Relaxed crystal structures

LaAl5 (Cmcm), relaxed in r2SCAN:
{"group": "Cmcm", "cell": {"a": 4.318, "b": 26.054, "c": 4.356}, "sites": [["La", "4c", 0, 0.8589, 0.25], ["Al", "4c", 0, 0.2504, 0.25], ["Al", "4c", 0, 0.033, 0.25], ["Al", "4c", 0, 0.4655, 0.25], ["Al", "4c", 0, 0.6912, 0.25], ["Al", "4c", 0, 0.5923, 0.25]]}

CaAl5 (Cmcm), relaxed in r2SCAN:
{"group": "Cmcm", "cell": {"a": 4.254, "b": 26.61, "c": 4.277}, "sites": [["Ca", "4c", 0, 0.8584, 0.25], ["Al", "4c", 0, 0.2502, 0.25], ["Al", "4c", 0, 0.0334, 0.25], ["Al", "4c", 0, 0.4645, 0.25], ["Al", "4c", 0, 0.6904, 0.25], ["Al", "4c", 0, 0.5937, 0.25]]}

AgAl5 (P-3m1), relaxed in r2SCAN:
{"group": "P-3m1", "cell": {"a": 2.865, "c": 13.634}, "sites": [["Ag", "1a", 0, 0, 0], ["Al", "1b", 0, 0, 0.5], ["Al", "2d", "1/3", "2/3", 0.1669], ["Al", "2d", "1/3", "2/3", 0.6672]]}

LaAl5 (P6/mmm), no spin, relaxed in r2SCAN:
{"group": "P6/mmm", "cell": {"a": 5.649, "c": 4.335}, "sites": [["La", "1a", 0, 0, 0], ["Al", "2c", "1/3", "2/3", 0], ["Al", "3g", 0.5, 0, 0.5]]}
